Relaxed structures: Im-3m Cs(100) on Pm-3m ThRh3(100)

4 cells of Cs(100) on 9 of ThRh3(100), with [010] along [010]; the film is strained by −0.3% and −0.3% in the plane and −0.5% along its normal. The learned potential PET-MAD placed the film on the substrate, for up to three pairs of terminations. DFT then relaxed up to 6 Å on each side of the interface, with the rest of the substrate held and the rest of the film rigid, and the same atoms of each slab alone.

The interface (Cs16Rh81Th27), relaxed in r2SCAN+rVV10:
124
Lattice="12.2846 0 0 0 12.2846 0 0 0 33.6" pbc="T T F"
Th 0.003 0 6.552
Th 4.098 0 6.552
Th 8.193 0 6.552
Th 0.003 4.094 6.552
Th 4.098 4.094 6.552
Th 8.193 4.094 6.552
Th 0.003 8.189 6.552
Th 4.098 8.189 6.552
Th 8.193 8.189 6.552
Rh 2.05 2.041 6.731
Rh 6.145 2.041 6.731
Rh 10.24 2.041 6.731
Rh 2.05 6.136 6.731
Rh 6.145 6.136 6.731
Rh 10.24 6.136 6.731
Rh 2.05 10.231 6.731
Rh 6.145 10.231 6.731
Rh 10.24 10.231 6.731
Rh 0.001 2.049 8.594
Rh 4.096 2.049 8.594
Rh 8.191 2.049 8.594
Rh 2.049 4.091 8.594
Rh 6.144 4.091 8.594
Rh 10.239 4.091 8.594
Rh 0.001 6.144 8.594
Rh 4.096 6.144 8.594
Rh 8.191 6.144 8.594
Rh 2.049 8.185 8.594
Rh 6.144 8.185 8.594
Rh 10.239 8.185 8.594
Rh 0.001 10.239 8.594
Rh 4.096 10.239 8.594
Rh 8.191 10.239 8.594
Rh 2.049 12.28 8.594
Rh 6.144 12.28 8.594
Rh 10.239 12.28 8.594
Th 4.094 0 10.646
Th 8.188 0 10.646
Th 12.283 0 10.646
Th 4.094 4.095 10.646
Th 8.188 4.095 10.646
Th 12.283 4.095 10.646
Th 4.094 8.19 10.646
Th 8.188 8.19 10.646
Th 12.283 8.19 10.646
Rh 2.048 2.049 10.665
Rh 6.143 2.049 10.665
Rh 10.238 2.049 10.665
Rh 2.048 6.144 10.665
Rh 6.143 6.144 10.665
Rh 10.238 6.144 10.665
Rh 2.048 10.239 10.665
Rh 6.143 10.239 10.665
Rh 10.238 10.239 10.665
Rh 6.153 0.007 12.667
Rh 4.101 2.045 12.666
Rh 12.252 2.036 12.669
Rh 8.212 2.06 12.669
Rh 2.049 4.079 12.653
Rh 6.166 4.12 12.663
Rh 10.215 4.13 12.68
Rh 4.106 6.145 12.673
Rh 0.007 6.163 12.666
Rh 8.167 6.181 12.717
Rh 2.052 8.191 12.726
Rh 6.145 8.18 12.725
Rh 10.227 8.195 12.699
Rh 0.008 10.227 12.685
Rh 4.093 10.227 12.682
Rh 8.163 10.21 12.729
Rh 2.032 12.279 12.671
Rh 10.218 12.256 12.679
Rh 6.258 2.111 14.547
Rh 2.003 2.04 14.579
Rh 10.167 2.062 14.582
Rh 2.086 6.069 14.592
Rh 10.219 6.25 14.615
Rh 6.068 10.21 14.63
Rh 10.217 10.151 14.604
Rh 2.105 10.278 14.621
Th 12.229 -0.001 14.727
Th 4.112 0.092 14.747
Th 4.083 3.968 14.748
Th 12.242 4.093 14.706
Rh 6.095 6.118 14.716
Th 8.272 4.241 14.799
Th 0.091 8.202 14.816
Th 4.051 8.152 14.842
Th 8.185 12.25 14.787
Th 8.06 8.219 14.879
Rh 8.17 2.15 16.606
Rh 6.082 3.983 16.611
Rh 4.072 5.939 16.611
Rh 10.28 8.087 16.6
Rh 4.205 10.411 16.619
Rh 1.87 4.269 16.717
Rh 10.388 0.535 16.817
Rh 0.547 1.94 16.846
Rh 11.779 10.409 16.814
Rh 1.897 11.917 16.76
Rh 5.625 1.284 16.921
Rh 11.554 5.702 16.851
Rh 3.191 1.956 16.985
Rh 10.596 3.205 16.951
Rh 1.587 6.895 17.026
Rh 9.11 10.482 16.96
Rh 6.672 11.24 16.961
Rh 1.862 9.302 17.081
Cs 8.399 5.409 18.587
Cs 5.437 8.165 18.687
Cs 4.309 4.109 19.376
Cs 12.227 0.041 19.544
Cs 8.218 0.706 19.512
Cs 11.621 8.304 19.519
Cs 0.322 4.21 19.598
Cs 3.955 11.892 19.564
Cs 1.865 3.203 23.672
Cs 8.007 3.203 23.672
Cs 1.865 9.345 23.672
Cs 8.007 9.345 23.672
Cs 4.961 0.128 26.832
Cs 11.103 0.128 26.832
Cs 4.961 6.271 26.832
Cs 11.103 6.271 26.832

The strained slab of Im-3m Cs(100) alone (Cs16), relaxed in r2SCAN+rVV10:
16
Lattice="12.2846 0 0 0 12.2846 0 0 0 23.04" pbc="T T F"
Cs 1.275 3.553 6.801
Cs 7.416 3.553 6.79
Cs 1.265 9.691 6.808
Cs 7.406 9.692 6.795
Cs 4.316 0.477 9.985
Cs 10.453 0.491 9.981
Cs 4.315 6.621 9.98
Cs 10.453 6.613 9.986
Cs 1.247 3.547 13.089
Cs 7.39 3.547 13.089
Cs 1.247 9.689 13.089
Cs 7.39 9.689 13.089
Cs 4.344 0.472 16.25
Cs 10.486 0.472 16.25
Cs 4.344 6.614 16.25
Cs 10.486 6.614 16.25

The interface (Cs16Rh81Th27), relaxed in r2SCAN+rVV10:
124
Lattice="12.2846 0 0 0 12.2846 0 0 0 35.84" pbc="T T F"
Rh 4.09 2.045 6.781
Rh 8.185 2.045 6.781
Rh 12.28 2.045 6.781
Rh 2.05 4.077 6.779
Rh 6.145 4.077 6.779
Rh 10.24 4.077 6.779
Rh 4.09 6.14 6.781
Rh 8.185 6.14 6.781
Rh 12.28 6.14 6.781
Rh 2.05 8.172 6.779
Rh 6.145 8.172 6.779
Rh 10.24 8.172 6.779
Rh 4.09 10.235 6.781
Rh 8.185 10.235 6.781
Rh 12.28 10.235 6.781
Rh 2.05 12.267 6.779
Rh 6.145 12.267 6.779
Rh 10.24 12.267 6.779
Th 0.001 4.093 8.638
Th 4.096 4.093 8.638
Th 8.191 4.093 8.638
Th 0.001 8.188 8.638
Th 4.096 8.188 8.638
Th 8.191 8.188 8.638
Th 0.001 12.283 8.638
Th 4.096 12.283 8.638
Th 8.191 12.283 8.638
Rh 2.047 2.044 8.711
Rh 6.142 2.044 8.711
Rh 10.236 2.044 8.711
Rh 2.047 6.139 8.711
Rh 6.142 6.139 8.711
Rh 10.236 6.139 8.711
Rh 2.047 10.234 8.711
Rh 6.142 10.234 8.711
Rh 10.236 10.234 8.711
Rh 0.001 2.046 10.717
Rh 4.096 2.046 10.717
Rh 8.191 2.046 10.717
Rh 2.046 4.089 10.716
Rh 6.141 4.089 10.716
Rh 10.236 4.089 10.716
Rh 0.001 6.141 10.717
Rh 4.096 6.141 10.717
Rh 8.191 6.141 10.717
Rh 2.046 8.184 10.716
Rh 6.141 8.184 10.716
Rh 10.236 8.184 10.716
Rh 0.001 10.235 10.717
Rh 4.096 10.235 10.717
Rh 8.191 10.235 10.717
Rh 2.046 12.278 10.716
Rh 6.141 12.278 10.716
Rh 10.236 12.278 10.716
Rh 2.047 2.048 12.725
Rh 6.146 2.046 12.732
Rh 10.233 2.046 12.731
Rh 2.047 6.132 12.725
Rh 6.146 6.134 12.731
Rh 10.234 6.134 12.731
Rh 2.047 10.233 12.726
Rh 6.147 10.233 12.725
Rh 10.232 10.232 12.725
Th 4.099 0 12.754
Th 8.19 0.002 12.761
Th 12.28 0 12.755
Th 4.1 4.091 12.762
Th 8.19 4.091 12.772
Th 12.279 4.091 12.761
Th 4.098 8.182 12.754
Th 8.19 8.181 12.762
Th 12.281 8.182 12.755
Rh 2.047 0.018 14.788
Rh 4.082 2.05 14.816
Rh 8.189 2.04 14.824
Rh 0.012 2.051 14.816
Rh 2.047 4.091 14.809
Rh 6.139 4.091 14.825
Rh 10.24 4.091 14.824
Rh 0.012 6.131 14.816
Rh 4.083 6.132 14.815
Rh 8.189 6.141 14.824
Rh 2.047 8.164 14.788
Rh 6.148 8.198 14.814
Rh 10.231 8.198 14.815
Rh 4.116 10.233 14.787
Rh 8.19 10.234 14.809
Rh 12.263 10.233 14.787
Rh 6.149 12.268 14.815
Rh 10.23 12.268 14.816
Rh 6.138 2.035 16.734
Rh 10.243 2.037 16.732
Rh 6.136 6.146 16.733
Rh 10.244 6.143 16.733
Rh 2.047 10.234 16.696
Th 0.049 4.092 16.79
Th 4.045 4.092 16.786
Th 8.189 4.091 16.804
Th 0.012 8.199 16.755
Th 4.083 8.199 16.755
Th 8.189 8.236 16.787
Th 8.19 12.232 16.79
Th 0.013 12.268 16.757
Th 4.082 12.268 16.755
Rh 2.045 2.034 16.863
Rh 2.045 6.15 16.863
Rh 6.131 10.234 16.859
Rh 10.248 10.234 16.861
Cs 5.618 1.528 20.102
Cs 10.735 1.533 20.099
Cs 5.624 6.647 20.101
Cs 10.725 6.644 20.095
Cs 2.046 10.216 20.272
Cs 2.042 4.101 21.169
Cs 8.166 10.238 21.21
Cs 8.162 4.089 23.314
Cs 5.101 1.014 25.487
Cs 11.243 1.014 25.487
Cs 5.101 7.156 25.487
Cs 11.243 7.156 25.487
Cs 2.054 4.081 28.648
Cs 8.197 4.081 28.648
Cs 2.054 10.223 28.648
Cs 8.197 10.223 28.648
